Relaxed crystal structures

HgSc2S4 (Fd-3m), relaxed in r2SCAN+rVV10:
{"group": "Fd-3m", "origin": 2, "cell": {"a": 10.751}, "sites": [["Sc", "16c", 0, 0, 0], ["Hg", "8b", 0.375, 0.375, 0.375], ["S", "32e", 0.2393, 0.2393, 0.2393]]}
